Relaxed structures: Zn0.3125Cd0.6875Se/Zn0.5Mg0.5Se on Zn0.5Mg0.5Se(001)

Each layer is strained to the substrate's lattice, and an alloy is one quasirandom cell.

Bulk Zn0.3125Cd0.6875Se, strained in its (001) plane (11 Cd, 16 Se and 5 Zn atoms), relaxed in r2SCAN+rVV10:
32
Lattice="8.1897 0 0 0 8.1897 0 0 0 12.4203" pbc="T T T"
Zn 4.104 0.047 0.773
Zn 8.179 0.038 0.776
Cd 4.116 4.055 0.776
Zn 8.179 4.055 0.778
Se 2.05 0.009 2.11
Se 6.14 0.119 2.189
Se 1.942 4.099 2.216
Se 6.254 3.984 2.298
Cd 2.041 2.02 3.789
Zn 6.167 2.022 3.764
Cd 2.034 6.182 3.781
Cd 6.156 6.176 3.77
Se 4.212 2.047 5.257
Se 8.085 2.033 5.285
Se 0.009 6.142 5.428
Se 4.085 6.142 5.403
Cd 0.019 0.045 6.986
Cd 4.068 0.052 6.978
Cd 0.021 4.037 6.993
Cd 4.071 4.043 6.985
Se 6.143 0.003 8.566
Se 6.14 4.094 8.591
Se 2.034 0.114 8.667
Se 2.045 3.969 8.696
Zn 2.019 2.023 10.203
Cd 6.171 2.035 10.203
Cd 2.012 6.15 10.193
Cd 6.172 6.157 10.193
Se 3.991 1.942 11.651
Se 0.099 2.049 11.758
Se 4.104 6.254 11.782
Se 8.172 6.138 11.888

Bulk Zn0.5Mg0.5Se, strained in its (001) plane (Zn0.5Mg0.5Se), relaxed in r2SCAN+rVV10:
{"group": "C2", "cell": {"a": 11.582, "b": 11.582, "c": 11.58, "beta": 90.0}, "sites": [["Mg", "4c", 0.1247, 0.8784, 0.6274], ["Mg", "4c", 0.1251, 0.3716, 0.6283], ["Mg", "4c", 0.128, 0.6248, 0.8779], ["Mg", "4c", 0.1284, 0.6251, 0.3719], ["Se", "2a", 0, 0.2504, 0], ["Se", "2a", 0, 0.7573, 0], ["Se", "2b", 0, 0.2414, 0.5], ["Se", "2b", 0, 0.7498, 0.5], ["Se", "4c", 0.0037, 0.4962, 0.244], ["Se", "4c", 0.0039, 0.0039, 0.2425], ["Se", "4c", 0.2425, 0.2503, 0.2499], ["Se", "4c", 0.2459, 0.0039, 0.4932], ["Se", "4c", 0.2465, 0.996, 0.9937], ["Se", "4c", 0.25, 0.2502, 0.7632], ["Zn", "4c", 0.1217, 0.1248, 0.3705], ["Zn", "4c", 0.1221, 0.1252, 0.8791], ["Zn", "4c", 0.1249, 0.372, 0.1229], ["Zn", "4c", 0.1252, 0.878, 0.1202]]}

A superlattice of the two layers (15 Cd, 12 Mg, 48 Se and 21 Zn atoms), relaxed in r2SCAN:
96
Lattice="8.1897 0 0 0 8.1897 0 0 0 36" pbc="T T T"
Zn 4.117 0.033 0.728
Zn 8.169 0.028 0.745
Cd 4.125 4.072 0.708
Zn 8.167 4.066 0.739
Se 2.055 0.02 2.065
Se 6.138 0.093 2.176
Se 1.949 4.094 2.16
Se 6.245 3.998 2.273
Zn 6.166 2.022 3.735
Cd 2.035 6.181 3.74
Cd 2.045 2.027 3.763
Cd 6.155 6.168 3.78
Se 4.213 2.046 5.246
Se 8.086 2.029 5.269
Se 0.024 6.139 5.42
Se 4.071 6.142 5.397
Cd 0.018 0.041 6.989
Cd 4.067 0.052 6.982
Cd 0.023 4.032 6.992
Cd 4.071 4.041 6.986
Se 6.142 0.003 8.582
Se 6.142 4.093 8.601
Se 2.035 0.112 8.682
Se 2.047 3.968 8.705
Zn 2.023 2.025 10.224
Cd 6.17 2.038 10.229
Cd 2.021 6.145 10.22
Cd 6.172 6.154 10.219
Se 3.99 1.952 11.693
Se 0.104 2.052 11.788
Se 4.108 6.244 11.826
Se 8.178 6.133 11.92
Zn 4.102 0.046 13.235
Zn 8.188 0.038 13.232
Zn 0.004 4.054 13.251
Cd 4.116 4.053 13.273
Se 2.05 0.009 14.587
Se 6.147 0.126 14.647
Se 1.936 4.101 14.725
Se 6.273 3.974 14.786
Cd 6.179 6.189 16.231
Cd 2.024 2.007 16.294
Zn 6.19 2.005 16.263
Cd 2.01 6.199 16.292
Se 4.217 2.047 17.745
Se 8.088 1.968 17.843
Se 4.11 6.142 17.869
Se 8.172 6.209 17.967
Mg 4.104 0.037 19.312
Mg 4.108 4.058 19.325
Mg 8.176 4.054 19.342
Zn 8.173 0.029 19.365
Se 1.989 0.018 20.793
Se 6.189 0.053 20.8
Se 6.139 4.041 20.862
Se 2.049 4.082 20.857
Zn 2.022 2.027 22.238
Zn 2.02 6.166 22.223
Zn 6.165 2.024 22.257
Mg 6.162 6.162 22.274
Se 4.086 1.989 23.596
Se 0.008 2.048 23.666
Se 0.076 6.141 23.728
Se 4.016 6.202 23.658
Zn 0.028 0.023 25.08
Zn 4.065 0.025 25.064
Zn 0.029 4.072 25.093
Mg 4.064 4.074 25.079
Se 6.139 -0.001 26.421
Se 2.049 0.059 26.499
Se 6.197 4.099 26.49
Se 1.988 4.038 26.571
Zn 2.023 2.023 27.981
Mg 6.163 2.026 27.975
Mg 2.025 6.166 28.001
Mg 6.164 6.167 27.987
Se 4.032 2.052 29.407
Se 0.062 1.993 29.471
Se 4.095 6.138 29.481
Se 0 6.195 29.545
Zn 0.029 0.026 30.955
Mg 4.058 0.025 30.957
Mg 0.032 4.071 30.983
Mg 4.06 4.072 30.979
Se 6.206 0.065 32.356
Se 6.142 4.034 32.448
Se 1.971 8.184 32.465
Se 2.043 4.105 32.558
Zn 6.178 2.017 33.845
Mg 6.18 6.173 33.841
Zn 2.009 2.019 33.887
Zn 2.005 6.176 33.928
Se 4.109 1.931 35.182
Se 8.172 2.044 35.308
Se 4.07 6.267 35.257
Se 0.018 6.145 35.391
